Relaxed structures from a DFT study of the C11b MoSi2(110) / 2.8 Cl atoms per nm² / C11b MoSi2(110) junction

They can include metastable forms and reference structures, such as a clean host or a free molecule. Learned potentials proposed many of the starting structures, and made any amorphous part.

The stack (Cl2Mo43Si86), relaxed in r2SCAN under constraints:
131
Lattice="9.0347 0 0 4.4961 7.8366 0 0 0 36" pbc="T T F"
Si 1.114 0.645 6.5
Si 5.632 0.645 6.5
Mo 3.383 1.959 6.5
Mo 7.9 1.959 6.5
Si 5.651 3.273 6.5
Si 10.168 3.273 6.5
Si 3.362 4.564 6.5
Si 7.88 4.564 6.5
Mo 5.631 5.877 6.5
Mo 10.148 5.877 6.5
Si 7.899 7.191 6.5
Si 12.417 7.191 6.5
Mo 0 0 8.764
Mo 4.517 0 8.764
Si 2.268 1.314 8.764
Si 6.786 1.314 8.764
Si 4.497 2.604 8.764
Si 9.014 2.604 8.764
Mo 2.248 3.918 8.764
Mo 6.765 3.918 8.764
Si 4.516 5.232 8.764
Si 9.034 5.232 8.764
Si 6.745 6.523 8.764
Si 11.262 6.523 8.764
Si 1.116 0.649 11.028
Si 5.635 0.647 11.022
Mo 3.382 1.963 11.022
Mo 7.899 1.959 11.026
Si 5.65 3.273 11.031
Si 10.164 3.27 11.027
Si 3.363 4.564 11.031
Si 7.884 4.563 11.028
Mo 5.631 5.877 11.02
Mo 10.151 5.875 11.022
Si 7.903 7.193 11.023
Si 12.416 7.19 11.031
Mo 0.003 0.005 13.289
Mo 4.523 0.003 13.27
Si 2.259 1.314 13.298
Si 6.779 1.31 13.317
Si 4.505 2.603 13.287
Si 9.008 2.601 13.303
Mo 6.771 3.919 13.289
Mo 11.279 3.916 13.295
Si 4.515 5.231 13.303
Si 9.03 5.224 13.298
Si 6.748 6.525 13.256
Si 11.266 6.531 13.287
Si 3.353 4.558 15.5
Mo 5.6 5.859 15.473
Si 7.882 7.181 15.456
Si 1.15 0.622 15.595
Si 5.58 0.616 15.65
Mo 3.379 1.971 15.552
Mo 7.894 1.955 15.568
Si 5.64 3.257 15.552
Si 10.155 3.265 15.57
Si 7.877 4.606 15.595
Mo 10.157 5.868 15.552
Si 12.397 7.19 15.552
Mo 8.951 0.042 17.835
Si 6.811 1.328 17.835
Si 2.201 1.404 17.835
Si 4.536 2.316 17.835
Si 9.031 2.614 17.835
Mo 6.76 3.825 17.835
Mo 11.253 3.901 17.835
Si 9.079 5.129 17.835
Cl 4.918 5.465 17.835
Si 11.031 6.7 17.835
Cl 7.788 7.127 17.835
Si 5.58 0.616 20.02
Si 1.15 0.622 20.074
Mo 3.379 1.972 20.118
Mo 7.894 1.956 20.102
Si 5.64 3.257 20.117
Si 10.155 3.265 20.099
Si 7.877 4.606 20.074
Mo 10.157 5.868 20.118
Si 12.397 7.19 20.117
Si 3.353 4.558 20.169
Mo 5.6 5.859 20.197
Si 7.882 7.181 20.213
Mo 0.003 0.005 22.381
Mo 4.522 0.003 22.399
Si 2.259 1.314 22.371
Si 6.779 1.31 22.353
Si 4.505 2.603 22.382
Si 9.008 2.601 22.366
Mo 6.771 3.919 22.381
Mo 11.278 3.916 22.375
Si 4.515 5.231 22.366
Si 9.029 5.224 22.371
Si 6.748 6.525 22.414
Si 11.265 6.531 22.382
Si 1.115 0.649 24.641
Si 5.635 0.647 24.648
Mo 3.381 1.963 24.648
Mo 7.899 1.959 24.644
Si 5.649 3.273 24.639
Si 10.164 3.27 24.643
Si 3.363 4.564 24.639
Si 7.883 4.563 24.641
Mo 10.15 5.875 24.647
Si 7.902 7.193 24.646
Si 12.415 7.19 24.639
Mo 5.63 5.877 24.65
Mo -0.001 0 26.906
Mo 4.517 0 26.906
Si 2.268 1.314 26.906
Si 6.785 1.314 26.906
Si 4.496 2.605 26.906
Si 9.013 2.605 26.906
Mo 2.247 3.918 26.906
Mo 6.765 3.918 26.906
Si 4.516 5.232 26.906
Si 9.033 5.232 26.906
Si 6.744 6.523 26.906
Si 11.261 6.523 26.906
Si 1.113 0.645 29.17
Si 5.631 0.645 29.17
Mo 3.382 1.959 29.17
Mo 7.899 1.959 29.17
Si 5.65 3.273 29.17
Si 10.168 3.273 29.17
Si 3.361 4.564 29.17
Si 7.879 4.564 29.17
Mo 5.63 5.877 29.17
Mo 10.147 5.877 29.17
Si 7.898 7.191 29.17
Si 12.416 7.191 29.17

The stack (Cl2Mo39Si78), relaxed in r2SCAN under constraints:
119
Lattice="9.0347 0 0 4.4961 7.8366 0 0 0 36" pbc="T T F"
Si 1.114 0.645 6.5
Si 5.632 0.645 6.5
Mo 3.383 1.959 6.5
Mo 7.9 1.959 6.5
Si 5.651 3.273 6.5
Si 10.168 3.273 6.5
Si 3.362 4.564 6.5
Si 7.88 4.564 6.5
Mo 5.631 5.877 6.5
Mo 10.148 5.877 6.5
Si 7.899 7.191 6.5
Si 12.417 7.191 6.5
Mo 0 0 8.764
Mo 4.517 0 8.764
Si 2.268 1.314 8.764
Si 6.786 1.314 8.764
Si 4.497 2.604 8.764
Si 9.014 2.604 8.764
Mo 2.248 3.918 8.764
Mo 6.765 3.918 8.764
Si 4.516 5.232 8.764
Si 9.034 5.232 8.764
Si 6.745 6.523 8.764
Si 11.262 6.523 8.764
Si 5.634 0.646 11.04
Si 1.119 0.654 11.036
Mo 3.377 1.96 11.023
Mo 7.905 1.962 11.031
Si 5.643 3.274 11.024
Si 10.175 3.277 11.039
Si 7.889 4.564 11.036
Mo 5.626 5.875 11.007
Mo 10.146 5.872 11.023
Si 7.897 7.19 10.995
Si 12.413 7.183 11.024
Si 3.368 4.567 11.054
Mo 4.548 0.018 13.209
Si 6.795 1.319 13.236
Si 6.762 6.533 13.192
Mo 9.026 0.009 13.288
Si 2.271 1.271 13.331
Si 4.508 2.621 13.288
Si 9.028 2.612 13.305
Mo 2.254 3.922 13.305
Mo 6.769 3.906 13.288
Si 8.998 5.256 13.331
Si 11.282 6.525 13.288
Si 4.567 5.261 13.384
Cl 5.232 0.414 15.573
Si 1.07 0.749 15.57
Mo 7.929 1.976 15.571
Mo 3.387 2.053 15.571
Si 10.152 3.263 15.571
Si 5.612 3.562 15.571
Si 3.338 4.55 15.571
Si 7.947 4.473 15.57
Mo 10.232 5.835 15.571
Cl 6.856 6.587 15.572
Si 12.647 7.014 15.571
Si 2.271 1.272 17.811
Si 9.027 2.612 17.835
Mo 2.254 3.922 17.838
Si 4.568 5.262 17.756
Si 8.998 5.255 17.811
Mo 4.549 0.018 17.933
Mo 9.025 0.01 17.855
Si 6.795 1.319 17.906
Si 4.508 2.621 17.853
Mo 6.769 3.906 17.854
Si 6.762 6.533 17.949
Si 11.282 6.524 17.853
Si 5.633 0.646 20.103
Si 1.119 0.654 20.107
Mo 3.377 1.959 20.117
Mo 7.904 1.962 20.112
Si 5.643 3.274 20.118
Si 10.175 3.277 20.103
Si 3.369 4.567 20.089
Si 7.889 4.564 20.107
Mo 5.625 5.875 20.136
Mo 10.145 5.873 20.117
Si 7.896 7.189 20.15
Si 12.413 7.184 20.118
Mo 4.517 0 22.386
Mo 9.032 0.003 22.384
Si 2.264 1.314 22.378
Si 6.784 1.313 22.375
Si 4.498 2.605 22.375
Si 9.018 2.607 22.379
Mo 2.249 3.919 22.38
Mo 6.766 3.915 22.384
Si 4.512 5.23 22.384
Si 9.032 5.229 22.378
Si 6.741 6.521 22.383
Si 11.263 6.524 22.375
Si 1.114 0.646 24.642
Si 5.631 0.646 24.642
Mo 3.382 1.959 24.642
Mo 7.9 1.959 24.642
Si 5.651 3.273 24.642
Si 10.168 3.273 24.642
Si 3.362 4.564 24.642
Si 7.879 4.564 24.642
Mo 5.63 5.878 24.642
Mo 10.148 5.878 24.642
Si 7.899 7.192 24.642
Si 12.416 7.192 24.642
Mo 0 0 26.906
Mo 4.517 0 26.906
Si 2.268 1.314 26.906
Si 6.785 1.314 26.906
Si 4.496 2.605 26.906
Si 9.014 2.605 26.906
Mo 2.248 3.919 26.906
Mo 6.765 3.919 26.906
Si 4.516 5.232 26.906
Si 9.033 5.232 26.906
Si 6.744 6.523 26.906
Si 11.262 6.523 26.906

The stack (Cl2Mo43Si86), relaxed in r2SCAN under constraints:
131
Lattice="9.0347 0 0 4.4961 7.8366 0 0 0 36" pbc="T T F"
Si 1.114 0.645 6.5
Si 5.632 0.645 6.5
Mo 3.383 1.959 6.5
Mo 7.9 1.959 6.5
Si 5.651 3.273 6.5
Si 10.168 3.273 6.5
Si 3.362 4.564 6.5
Si 7.88 4.564 6.5
Mo 5.631 5.877 6.5
Mo 10.148 5.877 6.5
Si 7.899 7.191 6.5
Si 12.417 7.191 6.5
Mo 0 0 8.764
Mo 4.517 0 8.764
Si 2.268 1.314 8.764
Si 6.786 1.314 8.764
Si 4.497 2.604 8.764
Si 9.014 2.604 8.764
Mo 2.248 3.918 8.764
Mo 6.765 3.918 8.764
Si 4.516 5.232 8.764
Si 9.034 5.232 8.764
Si 6.745 6.523 8.764
Si 11.262 6.523 8.764
Si 1.114 0.648 11.032
Si 5.638 0.648 11.018
Mo 3.379 1.961 11.018
Mo 7.901 1.959 11.024
Si 5.65 3.272 11.031
Si 10.163 3.27 11.037
Si 3.362 4.564 11.03
Si 7.885 4.564 11.023
Mo 5.63 5.878 11.02
Mo 10.151 5.874 11.015
Si 7.897 7.19 11.023
Si 12.418 7.192 11.045
Mo 9.021 7.828 13.248
Si 2.248 1.31 13.302
Si 6.783 1.312 13.314
Si 4.498 2.604 13.279
Si 9.012 2.599 13.321
Mo 6.768 3.922 13.277
Mo 11.274 3.922 13.292
Si 4.51 5.23 13.298
Si 9.027 5.223 13.29
Si 6.736 6.522 13.277
Si 11.264 6.524 13.29
Mo 4.497 7.834 13.304
Mo 3.399 1.996 15.446
Si 7.895 7.218 15.423
Si 5.655 3.283 15.488
Mo 10.15 5.846 15.533
Si 5.617 0.611 15.566
Mo 7.871 1.957 15.581
Si 10.156 3.244 15.589
Si 3.361 4.578 15.556
Si 7.885 4.592 15.596
Mo 5.628 5.86 15.563
Si 12.401 7.192 15.563
Si 1.175 0.666 15.742
Si 6.78 1.262 17.857
Cl 4.066 2.376 17.857
Si 9.088 2.497 17.857
Mo 6.787 3.935 17.857
Mo 11.276 3.966 17.857
Si 9.042 5.066 17.857
Si 4.342 5.282 17.857
Si 6.42 6.404 17.857
Si 11.152 6.55 17.857
Cl 8.142 7.529 17.857
Mo 13.417 7.8 17.857
Si 1.175 0.666 19.972
Si 5.617 0.611 20.148
Mo 7.871 1.957 20.133
Si 10.155 3.244 20.125
Si 7.885 4.592 20.118
Si 5.655 3.283 20.226
Si 3.361 4.578 20.158
Mo 10.15 5.846 20.181
Mo 5.628 5.86 20.151
Si 12.401 7.192 20.151
Mo 3.399 1.996 20.267
Si 7.895 7.218 20.291
Si 2.247 1.31 22.412
Si 6.783 1.311 22.4
Si 4.498 2.604 22.435
Si 9.011 2.598 22.393
Mo 6.767 3.922 22.438
Mo 11.274 3.921 22.422
Si 4.51 5.23 22.416
Si 9.026 5.223 22.425
Si 6.736 6.521 22.437
Si 11.263 6.524 22.424
Mo 4.497 7.834 22.41
Mo 9.021 7.828 22.466
Si 1.113 0.648 24.682
Si 5.637 0.648 24.696
Mo 3.378 1.961 24.696
Mo 7.9 1.958 24.69
Si 5.649 3.272 24.683
Si 10.163 3.27 24.677
Si 3.362 4.564 24.685
Si 7.884 4.564 24.691
Mo 5.629 5.877 24.694
Mo 10.15 5.874 24.699
Si 7.897 7.19 24.691
Si 12.417 7.192 24.669
Mo -0.001 0 26.95
Mo 4.516 0 26.95
Si 2.267 1.314 26.95
Si 6.785 1.314 26.95
Si 4.496 2.604 26.95
Si 9.013 2.604 26.95
Mo 2.247 3.918 26.95
Mo 6.764 3.918 26.95
Si 4.515 5.232 26.95
Si 9.033 5.232 26.95
Si 6.744 6.523 26.95
Si 11.261 6.523 26.95
Si 1.113 0.645 29.214
Si 5.631 0.645 29.214
Mo 3.382 1.959 29.214
Mo 7.899 1.959 29.214
Si 5.65 3.273 29.214
Si 10.167 3.273 29.214
Si 3.361 4.563 29.214
Si 7.879 4.563 29.214
Mo 5.63 5.877 29.214
Mo 10.147 5.877 29.214
Si 7.898 7.191 29.214
Si 12.416 7.191 29.214

The stack (Cl2Mo39Si78), relaxed in r2SCAN under constraints:
119
Lattice="9.0347 0 0 4.4961 7.8366 0 0 0 36" pbc="T T F"
Si 1.114 0.645 6.5
Si 5.632 0.645 6.5
Mo 3.383 1.959 6.5
Mo 7.9 1.959 6.5
Si 5.651 3.273 6.5
Si 10.168 3.273 6.5
Si 3.362 4.564 6.5
Si 7.88 4.564 6.5
Mo 5.631 5.877 6.5
Mo 10.148 5.877 6.5
Si 7.899 7.191 6.5
Si 12.417 7.191 6.5
Mo 0 0 8.764
Mo 4.517 0 8.764
Si 2.268 1.314 8.764
Si 6.786 1.314 8.764
Si 4.497 2.604 8.764
Si 9.014 2.604 8.764
Mo 2.248 3.918 8.764
Mo 6.765 3.918 8.764
Si 4.516 5.232 8.764
Si 9.034 5.232 8.764
Si 6.745 6.523 8.764
Si 11.262 6.523 8.764
Si 1.117 0.646 11.026
Mo 7.899 1.95 11.026
Mo 3.382 1.961 11.036
Si 5.638 3.255 11.038
Si 10.164 3.267 11.035
Si 3.357 4.555 11.017
Si 7.88 4.564 11.017
Mo 5.627 5.888 10.986
Mo 10.153 5.877 11.013
Si 12.404 7.19 11.029
Si 5.626 0.646 11.056
Si 7.897 7.19 11.052
Mo 6.805 3.914 13.181
Si 4.539 5.214 13.161
Si 9.044 5.228 13.225
Mo 9.009 0.016 13.27
Si 2.261 1.299 13.298
Si 6.755 1.317 13.325
Si 9.026 2.595 13.291
Mo 11.267 3.923 13.301
Si 6.71 6.525 13.304
Si 11.291 6.512 13.331
Mo 9 7.812 13.318
Si 4.546 2.645 13.474
Si 1.084 0.533 15.593
Si 5.577 0.762 15.593
Mo 3.295 1.876 15.592
Mo 7.94 1.927 15.595
Si 10.126 3.094 15.593
Si 3.099 4.338 15.593
Cl 7.47 4.302 15.596
Cl 4.934 5.27 15.594
Mo 10.175 5.886 15.592
Si 7.853 7.209 15.592
Si 12.278 7.28 15.592
Si 4.547 2.644 17.708
Mo 9.011 0.015 17.917
Si 2.264 1.298 17.887
Si 6.756 1.314 17.862
Si 9.029 2.594 17.895
Mo 11.269 3.922 17.887
Si 6.711 6.525 17.885
Si 11.292 6.51 17.854
Mo 9 7.81 17.868
Mo 6.809 3.911 18.004
Si 4.54 5.212 18.026
Si 9.047 5.227 17.962
Si 5.627 0.643 20.129
Mo 3.383 1.958 20.146
Si 5.639 3.254 20.149
Si 7.898 7.187 20.137
Si 1.118 0.643 20.16
Mo 7.901 1.947 20.159
Si 10.166 3.266 20.152
Si 3.359 4.554 20.173
Si 7.882 4.562 20.171
Mo 5.63 5.885 20.202
Mo 10.155 5.875 20.174
Si 12.407 7.187 20.161
Mo 0.001 0.001 22.435
Si 2.272 1.312 22.406
Si 6.782 1.308 22.413
Si 4.501 2.6 22.418
Si 9.017 2.601 22.421
Mo 2.249 3.915 22.43
Mo 6.767 3.911 22.432
Si 4.516 5.228 22.427
Si 9.034 5.229 22.419
Si 6.752 6.524 22.432
Si 11.267 6.525 22.427
Mo 9.015 7.835 22.426
Si 1.116 0.643 24.687
Si 5.633 0.643 24.687
Mo 3.384 1.957 24.687
Mo 7.901 1.957 24.687
Si 5.652 3.27 24.687
Si 10.17 3.27 24.687
Si 3.364 4.561 24.687
Si 7.881 4.561 24.687
Mo 5.632 5.875 24.687
Mo 10.149 5.875 24.687
Si 7.901 7.189 24.687
Si 12.418 7.189 24.687
Si 2.27 1.311 26.951
Si 6.787 1.311 26.951
Si 4.498 2.602 26.951
Si 9.016 2.602 26.951
Mo 2.249 3.916 26.951
Mo 6.767 3.916 26.951
Si 4.518 5.23 26.951
Si 9.035 5.23 26.951
Si 6.746 6.52 26.951
Si 11.264 6.52 26.951
Mo 4.497 7.834 26.951
Mo 9.015 7.834 26.951

The stack (Cl2Mo42Si84), relaxed in r2SCAN under constraints:
128
Lattice="9.0347 0 0 4.4961 7.8366 0 0 0 36" pbc="T T F"
Si 1.114 0.645 6.5
Si 5.632 0.645 6.5
Mo 3.383 1.959 6.5
Mo 7.9 1.959 6.5
Si 5.651 3.273 6.5
Si 10.168 3.273 6.5
Si 3.362 4.564 6.5
Si 7.88 4.564 6.5
Mo 5.631 5.877 6.5
Mo 10.148 5.877 6.5
Si 7.899 7.191 6.5
Si 12.417 7.191 6.5
Mo 0 0 8.764
Mo 4.517 0 8.764
Si 2.268 1.314 8.764
Si 6.786 1.314 8.764
Si 4.497 2.604 8.764
Si 9.014 2.604 8.764
Mo 2.248 3.918 8.764
Mo 6.765 3.918 8.764
Si 4.516 5.232 8.764
Si 9.034 5.232 8.764
Si 6.745 6.523 8.764
Si 11.262 6.523 8.764
Si 1.116 0.645 11.043
Si 5.635 0.646 11.037
Mo 3.381 1.958 11.011
Mo 7.898 1.963 11.006
Si 5.645 3.272 11.035
Si 10.166 3.27 11.037
Si 3.367 4.567 11.036
Si 7.884 4.569 11.035
Mo 5.632 5.875 11.005
Mo 10.15 5.878 11.011
Si 7.894 7.189 11.036
Si 12.416 7.19 11.043
Mo 0 0 13.267
Si 2.256 1.301 13.32
Si 6.781 1.306 13.291
Si 4.496 2.608 13.291
Si 9.023 2.604 13.291
Mo 2.251 3.919 13.268
Mo 6.764 3.921 13.268
Si 4.502 5.232 13.305
Si 9.031 5.234 13.291
Si 6.752 6.535 13.305
Si 11.279 6.527 13.32
Mo 9.012 7.835 13.268
Si 5.636 0.638 15.546
Mo 3.387 1.955 15.521
Mo 7.887 1.982 15.495
Si 5.63 3.248 15.541
Si 10.172 3.265 15.546
Si 7.912 4.57 15.541
Mo 5.645 5.852 15.476
Mo 10.149 5.871 15.521
Si 3.394 4.583 15.609
Si 7.867 7.174 15.609
Si 1.092 0.636 15.67
Si 12.436 7.206 15.67
Si 2.281 1.323 17.743
Si 11.248 6.516 17.744
Si 6.823 1.22 17.787
Si 9.077 2.526 17.787
Si 4.524 2.624 17.767
Mo 6.829 3.809 17.775
Mo 2.239 3.893 17.812
Si 9.003 5.218 17.767
Mo 9.04 7.832 17.812
Cl 5.632 5.875 17.904
Cl 4.581 7.69 19.917
Mo 3.478 1.836 20.012
Mo 7.923 1.92 20.048
Si 5.675 3.202 20.036
Si 7.93 4.508 20.036
Mo 10.208 5.733 20.012
Si 5.749 0.511 20.055
Si 10.227 3.105 20.055
Si 3.436 4.406 20.079
Si 7.999 7.049 20.079
Si 2.324 1.145 22.214
Si 4.626 5.091 22.154
Si 6.813 6.358 22.154
Si 11.381 6.39 22.214
Si 6.841 1.158 22.282
Si 4.581 2.462 22.277
Si 9.122 2.479 22.282
Mo 6.866 3.745 22.329
Mo 2.33 3.772 22.302
Si 9.116 5.088 22.277
Mo 4.569 7.711 22.346
Mo 9.1 7.693 22.302
Si 1.217 0.495 24.515
Si 5.724 0.493 24.529
Si 5.727 3.122 24.53
Si 10.255 3.116 24.529
Si 3.464 4.426 24.501
Si 7.973 4.422 24.53
Si 7.968 7.035 24.501
Si 12.496 7.027 24.515
Mo 3.468 1.807 24.555
Mo 7.989 1.805 24.556
Mo 5.719 5.726 24.558
Mo 10.237 5.728 24.555
Si 2.357 1.162 26.795
Si 6.874 1.162 26.795
Si 4.585 2.452 26.795
Si 9.102 2.452 26.795
Mo 2.336 3.766 26.795
Mo 6.853 3.766 26.795
Si 4.605 5.08 26.795
Si 9.122 5.08 26.795
Si 6.833 6.371 26.795
Si 11.35 6.371 26.795
Mo 4.584 7.685 26.795
Mo 9.102 7.685 26.795
Si 1.202 0.493 29.059
Si 5.72 0.493 29.059
Mo 3.471 1.807 29.059
Mo 7.988 1.807 29.059
Si 5.739 3.121 29.059
Si 10.257 3.121 29.059
Si 3.45 4.412 29.059
Si 7.968 4.412 29.059
Mo 5.719 5.725 29.059
Mo 10.236 5.725 29.059
Si 7.987 7.039 29.059
Si 12.505 7.039 29.059

The stack (Cl2Mo38Si76), relaxed in r2SCAN under constraints:
116
Lattice="9.0347 0 0 4.4961 7.8366 0 0 0 36" pbc="T T F"
Si 1.114 0.645 6.5
Si 5.632 0.645 6.5
Mo 3.383 1.959 6.5
Mo 7.9 1.959 6.5
Si 5.651 3.273 6.5
Si 10.168 3.273 6.5
Si 3.362 4.564 6.5
Si 7.88 4.564 6.5
Mo 5.631 5.877 6.5
Mo 10.148 5.877 6.5
Si 7.899 7.191 6.5
Si 12.417 7.191 6.5
Mo 0 0 8.764
Mo 4.517 0 8.764
Si 2.268 1.314 8.764
Si 6.786 1.314 8.764
Si 4.497 2.604 8.764
Si 9.014 2.604 8.764
Mo 2.248 3.918 8.764
Mo 6.765 3.918 8.764
Si 4.516 5.232 8.764
Si 9.034 5.232 8.764
Si 6.745 6.523 8.764
Si 11.262 6.523 8.764
Si 1.125 0.645 11.029
Si 5.633 0.651 11.03
Mo 3.385 1.96 11.004
Mo 7.898 1.962 11.003
Si 5.636 3.272 11.044
Si 10.163 3.274 11.03
Si 7.888 4.577 11.044
Mo 5.63 5.878 11.001
Mo 10.146 5.875 11.004
Si 12.411 7.182 11.029
Si 3.381 4.569 11.058
Si 7.885 7.178 11.058
Mo 9.022 0.022 13.231
Mo 6.78 3.894 13.213
Si 2.271 1.306 13.283
Si 6.765 1.289 13.277
Si 4.529 2.623 13.345
Si 9.046 2.61 13.277
Mo 2.248 3.912 13.257
Si 9.002 5.214 13.345
Si 11.268 6.516 13.283
Mo 9.019 7.833 13.257
Si 4.535 5.246 13.405
Si 6.723 6.513 13.405
Si 1.177 0.566 15.524
Si 5.66 0.663 15.505
Mo 7.964 1.849 15.512
Mo 3.374 1.932 15.548
Si 10.139 3.257 15.505
Si 3.35 4.555 15.48
Mo 10.175 5.871 15.548
Si 12.454 7.097 15.524
Si 7.913 7.198 15.48
Cl 6.767 3.915 15.643
Mo 2.308 3.773 17.749
Cl 5.716 5.729 17.655
Mo 9.109 7.712 17.749
Si 2.327 1.145 17.793
Si 6.81 1.242 17.773
Si 4.571 2.447 17.817
Si 9.065 2.547 17.773
Si 9.134 5.089 17.817
Si 11.379 6.388 17.793
Mo 4.52 7.796 17.785
Si 5.76 3.131 19.893
Si 7.948 4.398 19.893
Si 1.222 0.519 20.02
Si 5.716 0.502 20.015
Mo 3.465 1.812 20.04
Si 10.25 3.128 20.015
Si 3.482 4.431 19.952
Mo 10.235 5.733 20.04
Si 7.955 7.021 19.952
Si 12.472 7.035 20.02
Mo 8 1.786 20.066
Mo 5.704 5.751 20.084
Si 4.598 2.467 22.239
Si 9.103 5.075 22.239
Si 2.355 1.157 22.267
Si 6.862 1.162 22.268
Si 9.108 2.463 22.268
Mo 2.337 3.769 22.294
Mo 6.853 3.766 22.296
Si 4.596 5.068 22.253
Si 6.848 6.372 22.253
Si 11.355 6.37 22.267
Mo 4.586 7.682 22.295
Mo 9.099 7.685 22.294
Si 1.202 0.493 24.533
Si 5.72 0.493 24.533
Mo 3.471 1.807 24.533
Mo 7.988 1.807 24.533
Si 5.739 3.121 24.533
Si 10.257 3.121 24.533
Si 3.45 4.412 24.533
Si 7.968 4.412 24.533
Mo 5.719 5.725 24.533
Mo 10.236 5.725 24.533
Si 7.987 7.039 24.533
Si 12.505 7.039 24.533
Si 2.357 1.162 26.797
Si 6.874 1.162 26.797
Si 4.585 2.453 26.797
Si 9.102 2.453 26.797
Mo 2.336 3.766 26.797
Mo 6.853 3.766 26.797
Si 4.605 5.08 26.797
Si 9.122 5.08 26.797
Si 6.833 6.371 26.797
Si 11.35 6.371 26.797
Mo 4.584 7.685 26.797
Mo 9.101 7.685 26.797

The stack (Cl2Mo43Si86), relaxed in r2SCAN under constraints:
131
Lattice="9.0347 0 0 4.4961 7.8366 0 0 0 36" pbc="T T F"
Si 1.114 0.645 6.5
Si 5.632 0.645 6.5
Mo 3.383 1.959 6.5
Mo 7.9 1.959 6.5
Si 5.651 3.273 6.5
Si 10.168 3.273 6.5
Si 3.362 4.564 6.5
Si 7.88 4.564 6.5
Mo 5.631 5.877 6.5
Mo 10.148 5.877 6.5
Si 7.899 7.191 6.5
Si 12.417 7.191 6.5
Mo 0 0 8.764
Mo 4.517 0 8.764
Si 2.268 1.314 8.764
Si 6.786 1.314 8.764
Si 4.497 2.604 8.764
Si 9.014 2.604 8.764
Mo 2.248 3.918 8.764
Mo 6.765 3.918 8.764
Si 4.516 5.232 8.764
Si 9.034 5.232 8.764
Si 6.745 6.523 8.764
Si 11.262 6.523 8.764
Si 1.114 0.648 11.028
Si 5.64 0.65 11.018
Mo 3.38 1.963 11.019
Mo 7.9 1.959 11.021
Si 5.648 3.271 11.031
Si 10.164 3.27 11.035
Si 3.365 4.565 11.033
Si 7.881 4.561 11.033
Mo 5.63 5.876 11.019
Mo 10.151 5.872 11.016
Si 7.897 7.19 11.024
Si 12.416 7.191 11.04
Mo 9.02 7.832 13.247
Si 2.249 1.307 13.293
Si 6.777 1.313 13.32
Si 4.514 2.611 13.297
Si 9.009 2.595 13.311
Mo 6.762 3.919 13.284
Mo 11.278 3.924 13.301
Si 4.519 5.228 13.305
Si 9.026 5.228 13.277
Si 6.739 6.527 13.281
Si 11.269 6.531 13.289
Mo 4.498 7.833 13.284
Mo 3.37 1.972 15.442
Si 7.908 7.218 15.416
Si 7.865 4.569 15.536
Mo 10.152 5.86 15.528
Si 12.416 7.207 15.546
Si 5.604 0.626 15.593
Mo 7.884 1.952 15.56
Si 10.135 3.256 15.558
Si 3.383 4.583 15.561
Mo 5.661 5.9 15.569
Si 1.153 0.669 15.679
Si 5.619 3.243 15.656
Si 9.001 4.944 17.72
Si 11.361 6.527 17.789
Si 6.702 1.372 17.853
Cl 3.456 1.977 17.87
Si 9.056 2.472 17.86
Mo 6.785 3.96 17.861
Mo 11.224 4.007 17.861
Si 4.486 5.063 17.867
Si 6.445 6.467 17.883
Mo 13.448 7.83 17.863
Cl 8.624 7.181 18.313
Si 1.081 0.729 20.039
Si 5.563 3.323 20.045
Si 10.093 3.311 20.145
Mo 10.053 5.959 20.103
Si 12.356 7.249 20.13
Mo 7.849 2.002 20.176
Si 3.304 4.644 20.151
Si 7.819 4.588 20.157
Mo 5.581 5.929 20.198
Si 5.629 0.785 20.268
Mo 3.315 2.04 20.307
Si 7.684 7.303 20.432
Mo 8.973 0.046 22.44
Si 2.184 1.371 22.441
Si 6.744 1.372 22.444
Si 4.46 2.671 22.435
Si 8.961 2.654 22.416
Mo 6.713 3.971 22.443
Mo 11.216 3.984 22.42
Si 4.447 5.275 22.424
Si 8.973 5.279 22.429
Si 11.2 6.581 22.406
Mo 4.472 0.041 22.464
Si 6.655 6.548 22.508
Si 1.053 0.7 24.701
Si 5.579 0.7 24.713
Mo 3.323 2.013 24.703
Mo 7.844 2.012 24.706
Si 5.592 3.325 24.703
Si 10.108 3.326 24.694
Si 3.302 4.618 24.696
Si 7.827 4.613 24.694
Mo 5.569 5.927 24.713
Mo 10.091 5.927 24.706
Si 7.843 7.246 24.718
Si 12.355 7.241 24.686
Mo 4.459 0.053 26.965
Mo 8.976 0.053 26.965
Si 2.21 1.367 26.965
Si 6.727 1.367 26.965
Si 4.438 2.658 26.965
Si 8.956 2.658 26.965
Mo 6.707 3.972 26.965
Mo 11.224 3.972 26.965
Si 4.458 5.286 26.965
Si 8.975 5.286 26.965
Si 6.686 6.576 26.965
Si 11.204 6.576 26.965
Si 1.056 0.699 29.229
Si 5.573 0.699 29.229
Mo 3.324 2.013 29.229
Mo 7.841 2.013 29.229
Si 5.593 3.326 29.229
Si 10.11 3.326 29.229
Si 3.304 4.617 29.229
Si 7.821 4.617 29.229
Mo 5.572 5.931 29.229
Mo 10.089 5.931 29.229
Si 7.841 7.245 29.229
Si 12.358 7.245 29.229
